Relaxed structures: amorphous Sn40Ga38In22 oxide

A learned potential made each cell by melting and quenching, and DFT then relaxed it at 0 K.

A cell of the glass, with its volume free (Ga14In8O63Sn15), relaxed in r2SCAN+rVV10:
100
Lattice="10.6751 0 0 0 10.6751 0 0 0 10.6751" pbc="T T T"
Ga 6.152 3.405 0.049
O 7.285 6.525 0.019
In 3.292 0.915 0.084
Sn 2.573 7.679 0.285
O 5.445 1.644 0.579
O 4.981 4.765 0.617
O 2.014 5.759 0.609
Ga 9.041 6.318 0.597
O 2.533 2.709 0.748
O 9.37 8.15 0.72
O 7.934 0.227 1.029
Sn 5.647 6.65 1.075
O 10.18 2.608 1.156
O 1.909 0.367 1.712
O 7.223 3.179 1.807
O 4.083 7.62 1.788
O 1.289 7.963 1.827
O 9.65 5.23 1.914
O 6.772 8.319 2.161
Sn 8.534 9.276 2.233
Sn 1.288 2.223 2.269
Ga 8.94 3.531 2.432
In 0.974 5.885 2.525
Ga 6.008 2.096 2.656
O 10.218 10.261 2.742
O 6.301 5.738 2.77
Sn 1.457 9.557 3.038
O 5.203 0.531 3.119
O 1.65 4.003 3.115
In 5.116 9.027 3.125
O 9.213 7.632 3.448
O 10.216 2.445 3.616
O 2.86 1.885 3.678
O 3.269 9.573 3.842
O 5.066 3.491 3.894
O 7.328 1.836 4.114
Ga 5.009 5.529 4.093
O 8.095 10.082 4.144
In 7.547 6.604 4.249
O 8.379 4.354 4.321
O 3.18 5.537 4.417
O 1.467 7.916 4.444
Ga 3.873 0.532 4.527
O 0.175 5.623 4.542
Sn 9.798 0.499 4.601
O 5.433 7.419 4.553
O 1.102 0.149 4.651
Sn 2.942 3.505 4.781
Ga 6.768 0.326 5.185
Sn 10.307 7.471 5.217
Sn 6.753 3.337 5.307
Sn 10.147 3.867 5.297
O 5.327 9.878 5.265
O 6.164 5.22 5.612
Ga 2.444 6.771 5.642
O 9.451 1.984 5.952
O 1.287 3.297 6.019
O 8.427 7.362 6.048
O 10.181 9.382 6.012
O 5.778 1.727 6.133
O 3.228 1.031 6.216
Ga 4.927 8.277 6.172
O 3.95 3.676 6.562
In 1.719 10.176 6.59
O 7.847 0.016 6.709
O 3.93 6.71 6.74
O 0.996 7.047 6.758
Ga 8.558 9.029 6.934
O 9.881 4.833 7.093
O 7.53 3.207 7.223
O 3.417 9.125 7.215
O 0.473 0.695 7.606
Ga 8.534 1.576 7.562
Sn 4.425 1.922 7.634
In 5.116 5.208 7.553
O 6.069 8.364 7.658
Sn 1.092 2.533 7.963
O 6.975 5.869 8.26
Sn 8.461 4.488 8.498
In 0.627 6.045 8.493
O 1.765 4.339 8.709
O 8.824 8.463 8.679
O 2.772 1.817 8.842
O 9.852 2.622 8.752
O 5.043 0.402 8.932
Sn 4.536 9.041 8.919
O 4.979 3.53 8.988
Ga 7.176 7.603 9.083
O 7.874 0.884 9.188
O 9.622 5.717 9.63
O 1.029 7.866 9.56
O 4.207 7.096 9.75
Ga 10.219 8.955 9.924
O 7.856 3.457 10.087
O 6.207 9.022 10.156
Ga 6.528 0.221 10.323
In 3.16 4.295 10.301
O 10.566 10.672 10.285
O 3.226 9.552 10.383
Sn 9.268 1.461 10.513

A cell of the glass, with its volume free (Ga14In8O63Sn15), relaxed in r2SCAN+rVV10:
100
Lattice="10.7859 0 0 0 10.7859 0 0 0 10.7859" pbc="T T T"
In 9.13 5.993 0.041
O 7.484 4.83 0.162
O 6.154 7.934 0.245
Ga 1.599 0.119 0.432
O 0.966 1.887 0.637
O 6.464 2.173 0.622
Sn 4.577 6.615 0.852
O 10.658 10.376 0.899
O 0.167 5.976 1.027
Ga 10.512 8.573 1.052
Sn 4.692 1.203 1.165
Ga 6.345 9.521 1.186
O 2.661 5.872 1.369
Ga 7.369 3.597 1.546
O 8.991 7.629 1.507
O 3.581 2.909 1.628
O 2.899 0.197 1.713
Sn 9.315 1.051 1.714
O 8.025 10.172 1.702
O 9.179 3.2 1.922
O 1.166 8.295 2.234
Sn 1.656 2.444 2.44
O 5.289 5.574 2.392
O 4.337 7.996 2.442
O 5.485 10.601 2.501
Ga 4.479 3.922 2.846
Sn 1.208 6.283 2.78
O 6.218 3.234 3.042
O 0.893 4.211 3.028
In 2.894 9.339 3.042
O 0.089 1.275 3.084
O 8.083 5.172 3.191
Ga 8.663 7 3.208
O 8.281 1.315 3.508
Ga 9.805 4.265 3.456
O 10.258 6.23 3.833
O 2.785 2.075 3.932
In 7.314 10.288 3.862
O 7.466 8.134 4.015
In 4.472 6.662 4.177
O 2.311 7.103 4.306
Ga 6.784 4.464 4.35
O 4.011 4.602 4.463
Sn 9.833 1.239 4.876
O 3.04 10.22 4.866
O 9.641 3.326 5.086
O 9.135 10.135 5.111
O 6.245 5.958 5.218
O 4.974 8.163 5.614
O 6.034 10.63 5.569
Ga 6.765 7.642 5.701
Sn 2.526 1.379 5.752
O 6.91 3.392 5.848
O 4.438 2.247 5.852
O 0.625 0.913 6.012
Ga 1.903 6.884 6.091
Ga 4.369 9.809 6.131
Ga 3.929 4.084 6.294
Sn 6.2 1.617 6.456
O 2.191 3.384 6.515
O 3.553 6.038 6.529
O 8.361 1.37 6.628
O 0.462 5.873 6.582
Sn 8.641 3.434 6.957
O 7.747 8.265 7.085
In 9.059 10.119 7.226
O 3.304 0.155 7.274
O 10.521 8.58 7.293
O 2.389 8.214 7.381
O 8.199 5.28 7.489
In 9.57 6.797 7.738
O 10.347 3.149 7.898
Sn 1.11 4.43 7.856
O 4.695 3.869 8.026
Sn 3.94 7.142 8.249
O 5.767 0.957 8.259
O 4.927 9.083 8.288
O 5.849 6.637 8.485
Sn 1.12 9.372 8.494
O 10.682 0.134 8.605
O 7.474 2.91 8.62
O 2.514 5.661 8.797
Ga 4.198 0.096 8.981
Sn 6.815 8.378 9.013
O 7.845 10.155 9.03
In 6.419 4.698 9.051
O 1.802 3.259 9.349
O 10.703 5.602 9.257
In 0.027 1.988 9.524
O 8.517 7.412 9.474
Ga 3.658 3.504 9.587
Sn 7.169 1.188 9.716
O 2.456 10.259 9.724
O 3.931 1.697 10.099
O 0.611 8.185 10.146
O 3.408 7.525 10.219
Sn 1.576 6.388 10.415
O 4.714 4.833 10.482
O 8.995 1.556 10.556
O 5.61 10.621 10.594

A cell of the glass, with its volume free (Ga14In8O63Sn15), relaxed in r2SCAN+rVV10:
100
Lattice="10.7638 0 0 0 10.7638 0 0 0 10.7638" pbc="T T T"
O 8.339 2.824 0.179
Sn 5.171 4.024 0.187
O 6.432 5.633 0.243
O 0.274 2.056 0.339
Sn 7.653 9.454 0.537
Sn 10.082 3.885 0.56
O 9.043 5.658 0.642
O 9.022 0.068 0.748
O 5.884 2.289 1.049
O 1.371 10.311 1.073
O 1.004 4.82 1.521
O 5.649 9.798 1.531
Ga 1.348 6.693 1.674
O 2.796 8.113 1.699
Sn 4.497 0.93 1.756
Ga 1.027 1.235 1.768
O 2.565 2.244 1.943
Ga 7.766 2.466 1.899
O 4.242 4.351 2.044
Sn 7.399 6.054 2.026
O 7.992 8.074 2
O 0.227 8.025 2.337
O 9.532 3.215 2.4
Sn 4.659 8.319 2.418
O 5.63 6.664 2.712
Ga 1.507 9.4 2.701
O 7.019 4.113 2.75
O 7.564 1.004 2.947
Sn 2.323 4.105 2.914
O 3.303 10.406 2.892
O 0.299 0.544 3.289
O 8.822 6.026 3.423
O 2.098 6.133 3.4
Ga 9.474 7.804 3.386
O 4.904 1.715 3.569
Sn 5.296 3.653 3.665
Ga 9.019 0.436 3.805
In 9.575 4.192 4.22
O 0.894 3.533 4.269
O 4.17 8.374 4.33
O 9.357 9.462 4.259
O 3.546 4.106 4.556
O 1.633 9.018 4.592
Ga 0.674 1.714 4.747
Ga 2.617 7.33 4.657
O 9.515 2.008 4.873
Sn 3.479 10.293 4.928
O 10.189 7.267 5.175
O 5.451 10.446 5.245
O 2.419 1.269 5.266
O 6.25 3.265 5.391
O 7.878 0.251 5.806
Ga 10.626 9.018 5.794
O 6.911 7.19 5.873
Sn 6.186 1.38 5.966
O 9.012 4.869 6.144
O 0.083 0.144 6.176
Ga 8.753 6.792 6.31
O 3.21 7.136 6.346
In 6.961 9.205 6.309
In 2.978 4.051 6.553
Sn 9.3 1.316 6.881
O 4.825 4.94 6.893
O 3.128 9.979 6.908
O 8.953 8.769 7.008
O 0.029 2.644 7.118
In 1.79 0.821 7.311
O 7.577 2.295 7.304
Sn 5.079 6.86 7.33
In 6.743 4.192 7.432
O 1.417 5.196 7.36
O 0.762 8.458 7.448
Ga 2.576 8.318 7.735
O 5.401 0.98 7.781
Sn 10.317 4.488 7.788
O 5.517 8.808 7.822
O 2.859 2.515 7.892
O 6.712 6.135 8.243
O 9.59 6.513 8.194
Ga 9.898 8.351 8.583
O 9.049 0.717 8.77
O 8.563 4.259 8.801
O 3.607 6.926 8.758
Sn 4.727 10.363 9.018
O 1.187 0.713 9.237
O 5.912 3.352 9.247
In 2.12 5.626 9.38
O 3.036 9.32 9.372
In 7.265 1.759 9.468
O 0.437 4.275 9.655
Sn 8.062 6.066 9.672
In 2.302 2.326 9.943
O 8.184 8.096 9.861
O 10.668 9.294 9.915
O 6.53 10.555 9.958
Ga 10.288 0.385 10.126
O 3.28 4.144 10.296
O 3.89 0.888 10.548
Ga 1.642 8.99 10.537
O 1.325 7.112 10.594
